Relaxed structures from a DFT study of Cl substituting for Si at the coincidence interface of B20 CoSi(001) with Ti-terminated TiN(111)

They can include metastable forms and reference structures, such as a clean host or a free molecule. Learned potentials proposed many of the starting structures, and made any amorphous part.

A periodic cell (ClCo72N45Si71Ti60), relaxed in r2SCAN with the first 54 atoms held:
249
Lattice="8.7644 0 0 -4.3822 13.1466 0 -0.7296 0.1152 23.0593" pbc="T T T"
N 1.45 0.997 18.618
N 7.294 0.954 18.637
N 2.917 3.534 18.581
N 0.014 3.611 18.566
N 5.823 3.569 18.634
N -1.472 6.168 18.585
N 1.44 6.208 18.599
N 4.365 6.162 18.616
N 4.38 0.949 18.683
N -2.945 8.817 18.679
N -0.006 8.824 18.674
N 2.901 8.774 18.662
N -1.475 11.44 18.699
N -4.361 11.509 18.673
N 1.457 11.472 18.734
Ti 2.895 5.268 19.647
Ti -1.435 2.768 19.661
Ti -1.472 7.897 19.737
Ti 2.973 10.552 19.706
Ti 0.004 0.122 19.779
Ti 2.877 0.099 19.753
Ti 4.371 2.693 19.843
Ti 1.453 2.789 19.82
Ti 5.835 5.296 19.815
Ti -0.015 5.352 19.8
Ti 4.337 7.865 19.83
Ti -2.953 10.542 19.849
Ti 1.444 7.903 19.906
Ti -0.01 10.596 19.942
Ti 1.472 13.241 19.915
Co -0.924 4.048 21.729
Co 3.558 4.154 21.725
Si 2.731 1.835 21.796
Si -1.687 6.347 21.818
Si 2.69 6.474 21.803
Si 6.923 1.785 21.872
Co -0.784 8.612 21.863
Co 3.519 8.699 21.856
Co -0.718 12.825 21.891
Co 3.406 12.785 21.879
Si -1.666 10.73 22
Si 2.469 10.727 22.034
Si 1.313 4.169 22.196
Si -3.056 12.839 22.184
Si 5.69 4.057 22.405
Si -3.041 8.518 22.393
Co 0.435 1.923 22.494
Co 0.453 6.366 22.608
Co 4.849 6.366 22.59
Si 1.326 8.508 22.609
Co 4.795 1.92 22.721
Co -3.926 10.729 22.677
Si 1.307 12.811 22.71
Co 0.402 10.696 22.89
Co -1.022 5.259 0.843
Co 3.342 5.266 0.802
Co 3.319 0.846 0.854
Co 7.772 0.884 0.941
Si -0.119 3.111 0.877
Si 4.199 3.133 0.888
Si -0.148 7.506 0.945
Si 4.259 7.526 0.929
Co -1.053 9.622 0.974
Co 3.361 9.659 1.012
Si 4.266 11.879 1.021
Si -0.183 11.896 1.052
Si 1.222 0.93 1.694
Si 1.226 5.298 1.668
Si 5.6 5.307 1.664
Si 5.588 0.939 1.778
Co 2.092 3.058 1.761
Co 6.494 3.068 1.778
Co 2.106 7.448 1.807
Co -2.288 7.453 1.802
Si -3.165 9.701 1.769
Si 1.22 9.685 1.862
Co -2.295 11.841 1.871
Co 2.105 11.846 1.903
Co -0.09 3.995 3.034
Co 4.284 3.999 3.026
Si 3.4 1.764 3.116
Si 7.805 1.769 3.137
Si -0.966 6.127 3.089
Si 3.422 6.132 3.083
Co -0.105 8.363 3.105
Co 4.291 8.377 3.097
Co -0.103 12.78 3.138
Co 4.299 12.782 3.132
Si -0.975 10.526 3.189
Si 3.43 10.538 3.202
Si 2.045 3.95 3.897
Si 6.431 3.954 3.901
Si -2.329 8.341 3.949
Co 1.18 1.81 3.999
Co 5.554 1.813 3.993
Co 1.172 6.191 3.956
Co 5.553 6.19 3.95
Si 2.057 8.335 3.959
Co -3.203 10.585 4.043
Co 1.172 10.585 4.05
Si -2.342 12.725 3.99
Si 2.047 12.727 4.007
Co -1.008 5.276 5.228
Co 3.367 5.275 5.217
Co 3.36 0.906 5.287
Co 7.768 0.901 5.297
Si -0.14 3.134 5.297
Si 4.235 3.134 5.283
Si -0.135 7.527 5.314
Si 4.256 7.531 5.304
Co -1.017 9.674 5.316
Co 3.373 9.671 5.312
Si -0.145 11.903 5.38
Si 4.256 11.911 5.394
Si 1.228 5.334 6.081
Si 5.625 5.327 6.067
Si 1.227 0.95 6.182
Si 5.626 0.953 6.151
Co 2.099 3.078 6.159
Co 6.497 3.079 6.154
Co -2.272 7.486 6.159
Co 2.097 7.491 6.162
Si -3.128 9.737 6.19
Si 1.238 9.738 6.184
Co -2.276 11.86 6.257
Co 2.117 11.868 6.252
Co -0.077 4.027 7.402
Co 4.313 4.021 7.384
Si 3.428 6.176 7.409
Co -0.067 8.407 7.449
Si 3.428 1.784 7.534
Si -0.944 6.171 7.484
Co 4.32 8.414 7.45
Co -0.062 12.812 7.465
Si 7.825 1.785 7.585
Si 3.446 10.56 7.604
Co -4.446 12.796 7.551
Si -0.923 10.591 7.684
Si 2.029 3.974 8.244
Si 6.481 4.009 8.248
Co 5.575 6.217 8.241
Co 1.169 6.244 8.296
Si -2.293 8.329 8.32
Si 2.077 8.352 8.316
Co 1.16 1.881 8.446
Co 5.612 1.854 8.363
Co 1.231 10.552 8.414
Si -2.295 12.745 8.397
Si 2.039 12.737 8.423
Co -3.19 10.59 8.476
Co 3.354 5.29 9.456
Co -0.941 5.272 9.619
Co 3.409 0.993 9.683
Si 4.28 3.203 9.679
Si 4.29 7.482 9.701
Co -0.977 9.474 9.721
Co 3.419 9.598 9.721
Co 7.795 0.914 9.811
Si -0.076 7.422 9.97
Si 4.239 11.828 10.039
Si -0.081 3.166 10.181
Si 1.293 5.276 10.347
Si 5.417 5.315 10.296
Si 5.686 1.294 10.545
Co 2.222 3.176 10.491
Co 6.424 3.36 10.487
Co -2.295 7.265 10.496
Co 2.196 7.37 10.478
Si -3.117 9.48 10.548
Si 1.261 9.559 10.491
Si 1.295 0.991 10.56
Co -2.371 11.797 10.616
Co 2.087 11.854 10.598
Cl -0.187 12.174 10.813
Ti 2.9 5.318 12.432
Ti 4.365 8.009 12.435
Ti 4.383 2.67 12.459
Ti -0.057 5.335 12.486
Ti -1.507 8.045 12.536
Ti -4.414 13.135 12.518
Ti 2.879 0.076 12.586
Ti 7.294 2.62 12.579
Ti 1.415 2.664 12.617
Ti 1.435 8.005 12.622
Ti -0.02 10.576 12.578
Ti 2.898 10.572 12.554
Ti 5.891 5.35 12.653
Ti -2.959 10.647 12.734
Ti 1.426 13.149 12.674
N 4.375 4.447 13.626
N -0.024 1.766 13.74
N 2.907 1.827 13.697
N 5.82 1.809 13.743
N -1.455 4.397 13.69
N 1.438 4.471 13.661
N -0.034 7.077 13.675
N 2.909 7.086 13.671
N 5.818 7.132 13.695
N -1.493 9.743 13.767
N 1.451 9.74 13.776
N 4.346 9.702 13.751
N -0.032 12.329 13.795
N 2.902 12.306 13.775
N -2.944 12.379 13.791
Ti 1.438 0.944 14.947
Ti 4.355 0.954 14.946
Ti -0.029 3.593 14.925
Ti 2.931 3.585 14.859
Ti 5.818 3.556 14.894
Ti -1.473 6.203 14.904
Ti 1.449 6.19 14.865
Ti 4.348 6.2 14.873
Ti -2.951 8.822 14.945
Ti -0.03 8.824 14.943
Ti 2.913 8.82 14.933
Ti 7.295 0.93 14.952
Ti 1.442 11.438 14.98
Ti -1.463 11.466 14.997
Ti 4.349 11.477 14.988
N -0.012 5.34 16.146
N 2.91 5.33 16.127
N 5.823 5.33 16.144
N 1.459 2.708 16.157
N 4.368 2.699 16.154
N 7.285 2.697 16.159
N 4.364 7.948 16.175
N -1.481 7.954 16.182
N 1.44 7.958 16.182
N -2.937 10.579 16.224
N -0.016 10.575 16.23
N 2.902 10.569 16.214
N -4.398 13.216 16.207
N -1.465 13.21 16.211
N 1.436 13.205 16.215
Ti 0.004 1.822 17.408
Ti 2.912 1.83 17.421
Ti 5.824 1.813 17.424
Ti 1.441 4.443 17.356
Ti 4.388 4.441 17.401
Ti -1.483 4.466 17.403
Ti -0.005 7.075 17.416
Ti 2.903 7.087 17.416
Ti 5.816 7.071 17.423
Ti -2.938 12.326 17.438
Ti -1.469 9.719 17.488
Ti 1.433 9.714 17.487
Ti 4.371 9.706 17.463
Ti 0.004 12.328 17.51
Ti 2.904 12.354 17.475

A periodic cell (ClCo72N45Si71Ti60), relaxed in r2SCAN with the first 54 atoms held:
249
Lattice="8.7644 0 0 -4.3822 13.1466 0 -0.7296 0.1152 23.0593" pbc="T T T"
N 1.45 0.997 18.618
N 7.294 0.954 18.637
N 2.917 3.534 18.581
N 0.014 3.611 18.566
N 5.823 3.569 18.634
N -1.472 6.168 18.585
N 1.44 6.208 18.599
N 4.365 6.162 18.616
N 4.38 0.949 18.683
N -2.945 8.817 18.679
N -0.006 8.824 18.674
N 2.901 8.774 18.662
N -1.475 11.44 18.699
N -4.361 11.509 18.673
N 1.457 11.472 18.734
Ti 2.895 5.268 19.647
Ti -1.435 2.768 19.661
Ti -1.472 7.897 19.737
Ti 2.973 10.552 19.706
Ti 0.004 0.122 19.779
Ti 2.877 0.099 19.753
Ti 4.371 2.693 19.843
Ti 1.453 2.789 19.82
Ti 5.835 5.296 19.815
Ti -0.015 5.352 19.8
Ti 4.337 7.865 19.83
Ti -2.953 10.542 19.849
Ti 1.444 7.903 19.906
Ti -0.01 10.596 19.942
Ti 1.472 13.241 19.915
Co -0.924 4.048 21.729
Co 3.558 4.154 21.725
Si 2.731 1.835 21.796
Si -1.687 6.347 21.818
Si 2.69 6.474 21.803
Si 6.923 1.785 21.872
Co -0.784 8.612 21.863
Co 3.519 8.699 21.856
Co -0.718 12.825 21.891
Co 3.406 12.785 21.879
Si -1.666 10.73 22
Si 2.469 10.727 22.034
Si 1.313 4.169 22.196
Si -3.056 12.839 22.184
Si 5.69 4.057 22.405
Si -3.041 8.518 22.393
Co 0.435 1.923 22.494
Co 0.453 6.366 22.608
Co 4.849 6.366 22.59
Si 1.326 8.508 22.609
Co 4.795 1.92 22.721
Co -3.926 10.729 22.677
Si 1.307 12.811 22.71
Co 0.402 10.696 22.89
Co -1.033 5.247 0.843
Co 3.331 5.254 0.801
Co 3.308 0.831 0.852
Co 7.76 0.872 0.943
Si -0.133 3.096 0.877
Si 4.186 3.118 0.886
Si -0.16 7.491 0.945
Si 4.246 7.511 0.93
Co -1.063 9.609 0.973
Co 3.349 9.645 1.013
Si 4.25 11.863 1.022
Si -0.197 11.88 1.053
Si 1.206 0.904 1.695
Si 1.211 5.276 1.667
Si 5.585 5.284 1.664
Si 5.57 0.914 1.779
Co 2.078 3.033 1.758
Co 6.48 3.045 1.779
Co -2.302 7.429 1.801
Co 2.092 7.426 1.807
Si -3.18 9.676 1.769
Si 1.202 9.661 1.862
Co -2.311 11.815 1.872
Co 2.088 11.821 1.906
Co -0.113 3.964 3.034
Co 4.262 3.968 3.025
Si 3.374 1.726 3.117
Si 7.777 1.734 3.142
Si -0.988 6.095 3.092
Si 3.399 6.1 3.086
Co -0.128 8.331 3.109
Co 4.268 8.346 3.1
Co -0.125 12.745 3.143
Co 4.272 12.748 3.135
Si -1 10.492 3.194
Si 3.403 10.503 3.208
Si 2.017 3.909 3.894
Si 6.405 3.912 3.902
Co 1.152 1.766 3.998
Co 5.527 1.764 4.001
Co 1.148 6.151 3.959
Co 5.53 6.151 3.955
Si -2.357 8.294 3.953
Si 2.03 8.292 3.962
Si -2.373 12.678 3.993
Si 2.018 12.68 4.017
Co -3.232 10.539 4.051
Co 1.145 10.542 4.061
Co -1.036 5.231 5.23
Co 3.332 5.23 5.216
Co 3.331 0.845 5.287
Co 7.725 0.851 5.298
Si -0.176 3.082 5.295
Si 4.203 3.084 5.266
Si -0.171 7.467 5.322
Si 4.221 7.479 5.311
Co -1.05 9.611 5.317
Co 3.339 9.619 5.318
Si -0.171 11.851 5.394
Si 4.206 11.857 5.394
Co 2.066 3.017 6.144
Co 6.468 3.024 6.141
Si 1.19 5.276 6.086
Si 5.599 5.273 6.069
Si 1.178 0.889 6.173
Si 5.588 0.885 6.169
Co -2.313 7.42 6.175
Co 2.062 7.431 6.163
Si -3.182 9.661 6.186
Si 1.204 9.666 6.186
Co -2.319 11.789 6.252
Co 2.076 11.808 6.279
Co -0.127 3.954 7.404
Co 4.272 3.971 7.35
Si 3.393 6.119 7.416
Si 3.395 1.705 7.49
Si -0.996 6.089 7.511
Co -0.118 8.326 7.468
Co 4.278 8.342 7.475
Co -0.091 12.703 7.525
Co 4.253 12.738 7.535
Si 7.756 1.709 7.639
Si -0.995 10.46 7.604
Si 3.396 10.5 7.631
Si 1.988 3.899 8.222
Co 5.565 1.782 8.326
Si 6.442 3.909 8.254
Co 5.537 6.121 8.282
Co 1.117 6.156 8.31
Si 2.031 8.252 8.335
Co 1.105 1.805 8.431
Si -2.342 8.241 8.352
Co 1.17 10.459 8.418
Si -2.424 12.609 8.38
Co -3.249 10.491 8.485
Si 2.005 12.701 8.519
Co 3.309 5.22 9.448
Co 3.24 0.777 9.553
Si 4.229 3.152 9.551
Co -1.01 5.159 9.668
Co -1.015 9.481 9.737
Co 3.376 9.488 9.733
Si 4.237 7.372 9.759
Co 7.764 0.79 9.909
Si -0.157 11.706 9.859
Si -0.135 7.347 9.957
Si -0.164 3.036 10.194
Si 4.225 11.715 10.16
Si 1.241 5.146 10.347
Si 5.371 5.171 10.344
Co 2.203 3.079 10.433
Co 6.321 3.158 10.476
Co -2.332 7.179 10.515
Co 2.111 7.263 10.507
Si 1.211 9.476 10.527
Si 1.245 0.916 10.555
Si -3.157 9.414 10.559
Co 2.006 11.629 10.598
Co -2.282 11.704 10.616
Cl 4.621 1.005 11.124
Ti 2.906 5.349 12.421
Ti 4.353 2.839 12.521
Ti -0.041 5.407 12.5
Ti 4.369 8.023 12.466
Ti -1.5 8.065 12.528
Ti -0.005 10.622 12.523
Ti -4.387 13.147 12.538
Ti 2.895 0.095 12.554
Ti 1.413 2.711 12.599
Ti 7.309 2.703 12.595
Ti 1.451 8.018 12.64
Ti 2.917 10.56 12.554
Ti 1.534 13.105 12.621
Ti 5.891 5.407 12.671
Ti -2.941 10.658 12.707
N -0.013 1.79 13.729
N 2.922 1.848 13.692
N 5.83 1.841 13.705
N -1.447 4.449 13.697
N 1.444 4.504 13.667
N 4.379 4.527 13.688
N -0.027 7.121 13.692
N 2.919 7.112 13.699
N 5.829 7.169 13.715
N -1.471 9.768 13.74
N -0.003 12.362 13.718
N 4.369 9.719 13.768
N 1.455 9.758 13.768
N 2.943 12.302 13.778
N -2.934 12.383 13.786
Ti 7.301 0.95 14.933
Ti 1.455 0.962 14.942
Ti 4.386 0.97 14.932
Ti -0.02 3.604 14.918
Ti 2.926 3.615 14.877
Ti 5.834 3.581 14.905
Ti -1.465 6.223 14.914
Ti 1.455 6.213 14.876
Ti 4.354 6.223 14.887
Ti -2.93 8.848 14.95
Ti -0.02 8.861 14.942
Ti 2.918 8.845 14.95
Ti -1.439 11.489 14.96
Ti 1.444 11.456 14.954
Ti 4.363 11.487 14.994
N 2.913 5.348 16.137
N -0.008 5.353 16.15
N -0.006 0.08 16.2
N 1.463 2.718 16.156
N 4.373 2.71 16.152
N 7.29 2.71 16.158
N 5.83 5.351 16.156
N -1.472 7.97 16.188
N 1.444 7.975 16.189
N 4.371 7.971 16.185
N -2.92 10.595 16.223
N -0.009 10.592 16.224
N 2.909 10.581 16.215
N -1.453 13.223 16.196
N 1.447 13.216 16.204
Ti 0.005 1.826 17.4
Ti 2.917 1.832 17.418
Ti 5.825 1.817 17.418
Ti 1.44 4.448 17.358
Ti 4.393 4.445 17.403
Ti -1.48 4.473 17.405
Ti -0.003 7.09 17.419
Ti 2.904 7.094 17.42
Ti 5.818 7.082 17.43
Ti -2.93 12.329 17.434
Ti -1.465 9.727 17.484
Ti 1.437 9.722 17.485
Ti 4.375 9.711 17.47
Ti 0.006 12.333 17.501
Ti 2.906 12.359 17.468

A periodic cell (ClCo72N45Si71Ti60), relaxed in r2SCAN with the first 54 atoms held:
249
Lattice="8.7644 0 0 -4.3822 13.1466 0 -0.7296 0.1152 23.0593" pbc="T T T"
N 1.45 0.997 18.618
N 7.294 0.954 18.637
N 2.917 3.534 18.581
N 0.014 3.611 18.566
N 5.823 3.569 18.634
N -1.472 6.168 18.585
N 1.44 6.208 18.599
N 4.365 6.162 18.616
N 4.38 0.949 18.683
N -2.945 8.817 18.679
N -0.006 8.824 18.674
N 2.901 8.774 18.662
N -1.475 11.44 18.699
N -4.361 11.509 18.673
N 1.457 11.472 18.734
Ti 2.895 5.268 19.647
Ti -1.435 2.768 19.661
Ti -1.472 7.897 19.737
Ti 2.973 10.552 19.706
Ti 0.004 0.122 19.779
Ti 2.877 0.099 19.753
Ti 4.371 2.693 19.843
Ti 1.453 2.789 19.82
Ti 5.835 5.296 19.815
Ti -0.015 5.352 19.8
Ti 4.337 7.865 19.83
Ti -2.953 10.542 19.849
Ti 1.444 7.903 19.906
Ti -0.01 10.596 19.942
Ti 1.472 13.241 19.915
Co -0.924 4.048 21.729
Co 3.558 4.154 21.725
Si 2.731 1.835 21.796
Si -1.687 6.347 21.818
Si 2.69 6.474 21.803
Si 6.923 1.785 21.872
Co -0.784 8.612 21.863
Co 3.519 8.699 21.856
Co -0.718 12.825 21.891
Co 3.406 12.785 21.879
Si -1.666 10.73 22
Si 2.469 10.727 22.034
Si 1.313 4.169 22.196
Si -3.056 12.839 22.184
Si 5.69 4.057 22.405
Si -3.041 8.518 22.393
Co 0.435 1.923 22.494
Co 0.453 6.366 22.608
Co 4.849 6.366 22.59
Si 1.326 8.508 22.609
Co 4.795 1.92 22.721
Co -3.926 10.729 22.677
Si 1.307 12.811 22.71
Co 0.402 10.696 22.89
Co -1.032 5.247 0.845
Co 3.332 5.254 0.804
Co 3.31 0.831 0.852
Co 7.762 0.872 0.942
Si -0.132 3.097 0.878
Si 4.188 3.12 0.888
Si -0.159 7.488 0.949
Si 4.247 7.507 0.934
Co -1.061 9.604 0.973
Co 3.352 9.641 1.013
Si 4.252 11.86 1.02
Si -0.196 11.877 1.05
Si 1.209 0.903 1.692
Si 1.212 5.276 1.671
Si 5.586 5.284 1.668
Si 5.573 0.914 1.776
Co 2.078 3.036 1.758
Co 6.48 3.047 1.78
Co -2.3 7.424 1.807
Co 2.094 7.42 1.812
Si -3.178 9.668 1.769
Si 1.204 9.653 1.86
Co -2.308 11.808 1.868
Co 2.092 11.814 1.902
Co -0.112 3.966 3.037
Co 4.264 3.968 3.03
Si 3.378 1.728 3.109
Si 7.781 1.736 3.134
Si -0.986 6.093 3.104
Si 3.402 6.098 3.097
Co -0.122 8.325 3.116
Co 4.273 8.338 3.108
Co -0.121 12.74 3.136
Co 4.275 12.743 3.129
Si -0.997 10.481 3.192
Si 3.406 10.492 3.207
Si 2.019 3.911 3.898
Si 6.408 3.915 3.91
Co 1.153 1.767 3.989
Co 5.53 1.769 3.996
Co 1.15 6.148 3.973
Co 5.534 6.145 3.968
Si -2.352 8.286 3.963
Si 2.034 8.281 3.973
Co -3.225 10.527 4.049
Si -2.371 12.67 3.982
Si 2.022 12.672 4.002
Co 1.15 10.526 4.057
Co 3.337 5.225 5.232
Co 3.335 0.835 5.265
Co 7.73 0.85 5.279
Si -0.176 3.088 5.299
Si 4.207 3.084 5.275
Co -1.036 5.228 5.25
Si -0.161 7.461 5.345
Si 4.231 7.469 5.328
Co -1.04 9.603 5.322
Co 3.347 9.604 5.322
Si -0.173 11.834 5.372
Si 4.215 11.845 5.376
Si 1.175 0.878 6.144
Si 5.594 0.87 6.133
Co 2.06 3.018 6.138
Si 1.191 5.277 6.107
Si 5.599 5.272 6.093
Co 6.464 3.026 6.163
Co -2.296 7.425 6.194
Co 2.075 7.422 6.192
Si -3.17 9.657 6.194
Si 1.21 9.655 6.196
Co -2.312 11.782 6.244
Co 2.085 11.782 6.24
Si 3.351 1.634 7.435
Co 4.259 3.944 7.387
Co -0.129 3.954 7.428
Si 3.418 6.11 7.45
Co -0.098 8.334 7.496
Co 4.294 8.341 7.486
Co -0.091 12.691 7.486
Co 4.256 12.722 7.504
Si 7.775 1.713 7.581
Si -0.997 6.096 7.573
Si -0.986 10.469 7.615
Si 3.403 10.477 7.627
Si 1.971 3.88 8.228
Co 5.586 1.696 8.307
Si 6.412 3.952 8.297
Co 1.144 6.146 8.335
Co 5.545 6.142 8.268
Co 1.104 1.76 8.405
Si -2.321 8.247 8.38
Si 2.046 8.263 8.364
Co 1.169 10.511 8.445
Si -2.416 12.619 8.379
Si 2.067 12.652 8.403
Co -3.25 10.506 8.492
Si 4.099 2.881 9.407
Co 3.314 5.157 9.477
Co 3.293 0.765 9.588
Co -0.98 5.156 9.715
Co -0.974 9.539 9.749
Si 4.293 7.334 9.8
Co 3.388 9.497 9.764
Co 7.729 0.81 9.857
Si -0.164 11.809 9.93
Si -0.105 7.367 9.987
Si -0.181 3.038 10.118
Si 4.224 11.701 10.188
Co 2.164 2.997 10.418
Co 6.247 3.079 10.436
Si 1.24 5.122 10.379
Si 1.242 0.892 10.544
Si 5.425 0.923 10.456
Co -2.282 7.239 10.526
Co 2.141 7.266 10.521
Si 1.243 9.549 10.543
Si -3.131 9.42 10.554
Co -2.294 11.73 10.624
Co 1.982 11.854 10.621
Cl 4.789 4.593 10.927
Ti 2.91 0.099 12.503
Ti 4.382 2.713 12.456
Ti 2.891 5.339 12.461
Ti -0.033 5.429 12.525
Ti 4.376 8.03 12.473
Ti -1.493 8.077 12.53
Ti -0.004 10.637 12.54
Ti -4.403 13.144 12.535
Ti 1.409 2.697 12.588
Ti 7.302 2.677 12.582
Ti 5.934 5.468 12.594
Ti 1.461 8.035 12.636
Ti 2.903 10.585 12.57
Ti -2.948 10.667 12.705
Ti 1.486 13.181 12.699
N -0.021 1.794 13.723
N 2.91 1.84 13.67
N 5.83 1.841 13.72
N -1.457 4.453 13.68
N 1.445 4.49 13.678
N 4.388 4.48 13.704
N -0.015 7.137 13.7
N 2.925 7.112 13.698
N 5.835 7.175 13.72
N -1.474 9.781 13.743
N -0.019 12.37 13.719
N 4.359 9.732 13.764
N 1.452 9.77 13.782
N 2.927 12.321 13.788
N -2.926 12.401 13.767
Ti 1.446 0.967 14.924
Ti 4.367 0.973 14.941
Ti -0.012 3.61 14.917
Ti 2.92 3.595 14.874
Ti 5.838 3.583 14.888
Ti -1.454 6.232 14.913
Ti 1.463 6.218 14.88
Ti 4.363 6.226 14.884
Ti -2.936 8.864 14.95
Ti -0.022 8.867 14.942
Ti 7.307 0.958 14.956
Ti 2.919 8.848 14.95
Ti -1.443 11.497 14.96
Ti 1.436 11.468 14.964
Ti 4.357 11.495 14.994
N 4.375 2.713 16.148
N 2.919 5.344 16.131
N 5.832 5.349 16.145
N -0.008 5.356 16.148
N -0.006 0.082 16.201
N 2.923 0.08 16.195
N 1.464 2.718 16.152
N 7.29 2.716 16.155
N -1.473 7.973 16.186
N 1.445 7.977 16.19
N 4.371 7.968 16.18
N -2.924 10.599 16.221
N -0.013 10.597 16.227
N 2.908 10.587 16.216
N 1.44 13.222 16.213
Ti 0.008 1.831 17.4
Ti 2.917 1.832 17.417
Ti 5.822 1.819 17.422
Ti 4.394 4.446 17.397
Ti -1.482 4.473 17.404
Ti 1.438 4.451 17.357
Ti -0.001 7.091 17.421
Ti 2.906 7.095 17.423
Ti 5.819 7.083 17.427
Ti -2.933 12.331 17.431
Ti -1.467 9.728 17.484
Ti 1.436 9.724 17.487
Ti 4.375 9.711 17.47
Ti 0.006 12.332 17.507
Ti 2.905 12.36 17.473
